Relaxed surfaces of Sn7GeO16 (Immm)

Miller indices refer to the conventional cell with roughly a = 6.8 Å, b = 6.8 Å, c = 12.8 Å. A slab's termination, or an adsorbate's site, needn't be the most stable one. Unless it was free, the lattice is the bulk crystal's, which may come from another functional.

A (100) slab (4 Ge, 64 O and 28 Sn atoms), relaxed in r2SCAN:
96
Lattice="6.6824 0 0 0 12.6338 0 0 0 27.0223" pbc="T T F"
O 3.341 6.317 7.026
O 3.341 3.176 7.112
O 3.341 9.457 7.112
O 3.341 0 7.172
Sn 3.341 4.78 8.245
Sn 3.341 7.853 8.245
Sn 3.341 1.597 8.32
Sn 3.341 11.037 8.32
O 1.238 1.617 8.351
O 5.445 1.617 8.351
O 1.203 4.892 8.441
O 5.48 4.892 8.441
O 1.203 7.741 8.441
O 5.48 7.741 8.441
O 1.238 11.016 8.351
O 5.445 11.016 8.351
Sn 0 0 8.607
Sn 0 3.236 8.644
Sn 0 9.398 8.644
Ge 0 6.317 8.786
O 3.341 3.178 9.714
O 3.341 6.317 9.703
O 3.341 9.456 9.714
O 3.341 0 9.843
O 0 0 10.587
O 0 3.143 10.632
O 0 6.317 10.589
O 0 9.49 10.632
Ge 3.341 0 11.714
Sn 3.341 3.106 11.723
Sn 3.341 6.317 11.709
Sn 3.341 9.527 11.723
O 2.079 1.461 11.826
O 4.604 1.461 11.826
O 2.03 4.718 11.817
O 4.653 4.718 11.817
O 2.03 7.915 11.817
O 4.653 7.915 11.817
O 2.079 11.173 11.826
O 4.604 11.173 11.826
Sn 0 1.55 11.947
Sn 0 11.084 11.947
Sn 0 4.742 11.986
Sn 0 7.892 11.986
O 0 0 13.243
O 0 3.135 13.227
O 0 9.499 13.227
O 0 6.317 13.287
O 3.341 0 13.736
O 3.341 3.182 13.795
O 3.341 6.317 13.78
O 3.341 9.452 13.795
Sn 3.341 1.575 15.036
Sn 3.341 11.059 15.036
Sn 3.341 4.767 15.075
Sn 3.341 7.867 15.075
O 1.312 1.598 15.206
O 5.371 1.598 15.206
O 1.263 4.856 15.196
O 5.42 4.856 15.196
O 1.263 7.778 15.196
O 5.42 7.778 15.196
O 1.312 11.035 15.206
O 5.371 11.035 15.206
Sn 0 0 15.314
Sn 0 3.21 15.299
Ge 0 6.317 15.308
Sn 0 9.423 15.299
O 3.341 0 16.433
O 3.341 3.173 16.39
O 3.341 6.317 16.436
O 3.341 9.46 16.39
O 0 6.317 17.18
O 0 0 17.319
O 0 3.139 17.308
O 0 9.495 17.308
Ge 3.341 0 18.237
Sn 3.341 3.081 18.378
Sn 3.341 6.317 18.415
Sn 3.341 9.553 18.378
O 2.139 1.425 18.581
O 4.544 1.425 18.581
O 2.139 11.209 18.581
O 4.544 11.209 18.581
Sn 0 4.72 18.703
O 2.104 4.7 18.672
O 4.579 4.7 18.672
Sn 0 7.914 18.703
O 2.104 7.934 18.672
O 4.579 7.934 18.672
Sn 0 1.537 18.777
Sn 0 11.097 18.777
O 0 3.141 19.91
O 0 6.317 19.85
O 0 9.493 19.91
O 0 0 19.996

A (010) slab (4 Ge, 64 O and 28 Sn atoms), relaxed in r2SCAN:
96
Lattice="6.6709 0 0 0 12.6338 0 0 0 26.9016" pbc="T T F"
O 0 1.63 7.006
O 0 11.004 7.006
O 0 4.91 7.128
O 0 7.724 7.128
Sn 0 0 8.14
Sn 0 3.22 8.191
Ge 0 6.317 8.241
Sn 0 9.414 8.191
O 2.091 0 8.255
O 4.579 0 8.255
O 2.093 3.162 8.315
O 4.578 3.162 8.315
O 2.045 6.317 8.331
O 4.626 6.317 8.331
O 2.093 9.471 8.315
O 4.578 9.471 8.315
Sn 3.335 1.571 8.614
Sn 3.335 4.758 8.596
Sn 3.335 7.875 8.596
Sn 3.335 11.062 8.614
O 0 1.585 9.626
O 0 4.832 9.626
O 0 7.802 9.626
O 0 11.048 9.626
O 3.335 1.464 10.61
O 3.335 4.708 10.579
O 3.335 7.926 10.579
O 3.335 11.169 10.61
Sn 0 1.559 11.644
Sn 0 11.075 11.644
Sn 0 4.757 11.659
Sn 0 7.877 11.659
O 1.385 0 11.767
O 5.286 0 11.767
O 1.302 3.164 11.774
O 5.369 3.164 11.774
O 1.321 6.317 11.752
O 5.35 6.317 11.752
O 1.302 9.47 11.774
O 5.369 9.47 11.774
Ge 3.335 0 11.894
Sn 3.335 3.108 11.92
Sn 3.335 6.317 11.912
Sn 3.335 9.526 11.92
O 3.335 1.443 13.111
O 3.335 11.19 13.111
O 3.335 4.719 13.181
O 3.335 7.915 13.181
O 0 1.598 13.721
O 0 11.036 13.721
O 0 4.873 13.79
O 0 7.76 13.79
Sn 0 0 14.99
Sn 0 3.209 14.982
Ge 0 6.317 15.008
Sn 0 9.425 14.982
O 2.015 0 15.149
O 4.656 0 15.149
O 2.034 3.153 15.127
O 4.637 3.153 15.127
O 1.951 6.317 15.134
O 4.72 6.317 15.134
O 2.034 9.481 15.127
O 4.637 9.481 15.127
Sn 3.335 1.56 15.243
Sn 3.335 11.074 15.243
Sn 3.335 4.758 15.257
Sn 3.335 7.876 15.257
O 0 1.609 16.323
O 0 4.852 16.292
O 0 7.781 16.292
O 0 11.025 16.323
O 3.335 1.485 17.276
O 3.335 4.732 17.275
O 3.335 7.902 17.275
O 3.335 11.148 17.276
Sn 0 1.558 18.305
Sn 0 4.745 18.288
Sn 0 7.888 18.288
Sn 0 11.075 18.305
O 1.291 0 18.57
O 5.38 0 18.57
O 1.242 3.154 18.587
O 5.429 3.154 18.587
O 1.244 6.317 18.647
O 5.427 6.317 18.647
O 1.242 9.479 18.587
O 5.429 9.479 18.587
Ge 3.335 0 18.66
Sn 3.335 3.097 18.711
Sn 3.335 9.537 18.711
Sn 3.335 6.317 18.761
O 3.335 1.407 19.774
O 3.335 11.227 19.774
O 3.335 4.687 19.895
O 3.335 7.947 19.895

A (110) slab (3 Ge, 48 O and 21 Sn atoms), relaxed in r2SCAN with the first 27 atoms held:
72
Lattice="7.8862 0 0 -2.2335 7.5633 0 0 0 27.9686" pbc="T T F"
O 4.816 6.443 11.386
O 7.247 1.573 11.895
O 4.655 3.552 11.861
O 2.088 5.471 11.861
O -0.544 7.395 11.895
Sn 5.396 1.851 12.779
Sn 2.821 3.775 12.779
Sn 0.247 5.699 12.779
Ge 5.648 7.557 12.779
O 6.187 0.155 13.663
O 3.555 2.08 13.697
O 0.988 3.998 13.697
O -1.604 5.977 13.663
O 0.827 1.107 14.171
O 6.207 3.048 14.225
O 3.678 4.921 14.212
O 1.165 6.816 14.225
Sn 2.656 0.947 15.139
Sn 0.156 2.815 15.139
Sn 5.48 4.73 15.139
Sn 2.985 6.595 15.139
O 4.491 0.714 16.053
O 1.984 2.655 16.108
O -0.587 4.509 16.053
O 4.787 6.404 16.067
O 7.143 1.683 16.582
O -0.409 7.327 16.582
O 6.94 1.468 6.941
O -0.557 7.071 6.941
O 4.361 3.513 7.136
O 2.134 5.177 7.136
Sn 0.018 0.024 7.959
Sn 5.329 1.98 8.016
Sn 0.389 5.671 8.016
Ge 2.916 3.902 8.158
O 5.979 0.118 8.87
O 3.402 2.099 8.892
O 1.05 3.858 8.892
O -1.581 5.768 8.87
O 0.816 1.091 9.474
O 6.201 2.999 9.53
O 3.637 4.867 9.542
O 1.12 6.796 9.53
Sn 2.64 0.942 10.405
Sn 0.156 2.799 10.405
Sn 5.512 4.74 10.432
Sn 2.985 6.629 10.432
O 4.469 0.74 11.333
O 1.962 2.625 11.334
O -0.556 4.496 11.333
O 4.515 3.597 16.608
O 2.171 5.349 16.608
Sn 5.302 1.903 17.495
Ge 2.817 3.769 17.483
Sn 0.323 5.624 17.495
Sn 5.647 7.556 17.515
O 3.423 2.149 18.345
O 1.091 3.892 18.345
O 6.018 0.167 18.386
O -1.544 5.819 18.386
O 3.572 4.779 18.896
O 6.148 2.921 19.027
O 1.06 6.724 19.027
O 0.771 1.032 19.086
Sn 2.717 1.028 19.896
Sn 0.216 2.897 19.896
Sn 5.499 4.717 19.85
Sn 2.966 6.61 19.85
O 4.36 0.54 20.89
O -0.717 4.335 20.89
O 4.533 6.066 20.933
O 1.82 2.435 20.974

A (211) slab (4 Ge, 64 O and 28 Sn atoms), relaxed in r2SCAN with the first 37 atoms held:
96
Lattice="7.8862 0 0 -0.5977 12.2941 0 0 0 26.7779" pbc="T T F"
Sn 0 0 11.186
O 1.397 9.296 11.447
O 6.555 10.376 11.382
Sn 4.892 7.008 11.544
O 0.577 4.731 11.587
O 3.365 3.682 11.76
Sn 2.574 1.777 11.925
O 1.236 12.148 12.119
O 3.903 11.067 12.242
O 3.09 6.476 12.327
Sn 7.454 8.776 12.279
O 5.695 5.289 12.428
Ge 5.06 3.492 12.638
O 4.425 1.694 12.847
O 7.03 0.508 12.949
O 5.619 8.21 13.034
Sn 2.068 10.501 12.997
O 0.4 7.13 13.157
Sn 7.545 5.207 13.351
O 6.754 3.301 13.516
O 1.656 2.252 13.689
Sn 4.63 12.27 13.732
O 0.239 9.982 13.829
O 2.967 8.901 13.894
Sn 2.234 6.983 14.09
O 1.5 5.065 14.286
Sn 7.723 1.697 14.448
O 4.228 3.985 14.351
O 2.811 11.715 14.491
O 5.599 10.665 14.664
Sn 4.808 8.76 14.829
O 4.067 6.837 15.023
O 6.734 5.756 15.147
O 5.921 1.165 15.231
Sn 2.399 3.465 15.183
O 0.042 12.273 15.333
Ge 7.293 10.475 15.542
O 1.015 11.305 7.001
O 3.423 5.308 7.087
O 2.012 1.859 7.291
Sn 2.748 3.554 7.725
O 6.139 7.071 7.701
O 4.557 0.458 7.903
Sn -0.37 10.601 8.149
Sn 5.107 5.435 8.229
Sn 2.659 0.193 8.329
O 4.617 3.451 8.414
O 5.75 10.024 8.591
O 7.089 2.225 8.715
O 0.652 8.905 8.737
Sn -0.272 7.076 9.048
O 6.976 5.14 9.149
Sn 5.265 1.705 9.319
O 1.681 4.132 9.321
O 2.851 10.465 9.367
O 0.363 11.9 9.46
O 1.655 7.008 9.841
Ge 2.187 8.851 9.897
O 3.319 1.345 10.047
O 4.209 5.865 9.991
Sn 7.671 3.454 10.128
O 6.044 0.108 10.319
Sn 4.72 10.518 10.305
O 3.933 8.578 10.547
Sn 2.41 5.258 10.849
O 6.711 7.582 10.758
O 5.838 3.006 10.992
O 0.715 1.939 11.109
O 6.677 8.696 15.655
O 1.423 7.407 15.93
O 0.574 2.821 15.99
Sn 4.947 5.274 15.954
O 3.201 1.826 16.193
Sn 1.863 12.133 16.338
O 1.073 10.268 16.463
O 3.906 9.185 16.631
O 3.074 4.612 16.735
Sn 7.353 7.094 16.73
Sn 5.071 1.655 16.945
O 5.725 3.565 17.051
O 6.342 10.925 17.099
O 0.329 5.309 17.385
O 5.593 6.444 17.407
O 3.713 12.136 17.386
Sn 2.064 8.506 17.604
Sn 7.68 3.377 17.738
Ge 1.993 5.22 18.071
Sn 4.54 10.404 18.136
O 1.606 0.355 18.164
O 6.785 1.551 18.19
O 0.196 8.209 18.198
Sn 7.138 12.022 18.543
O 2.65 6.701 18.565
O 1.46 3.68 18.859
O 2.92 9.703 18.977
O 5.711 11.213 19.597
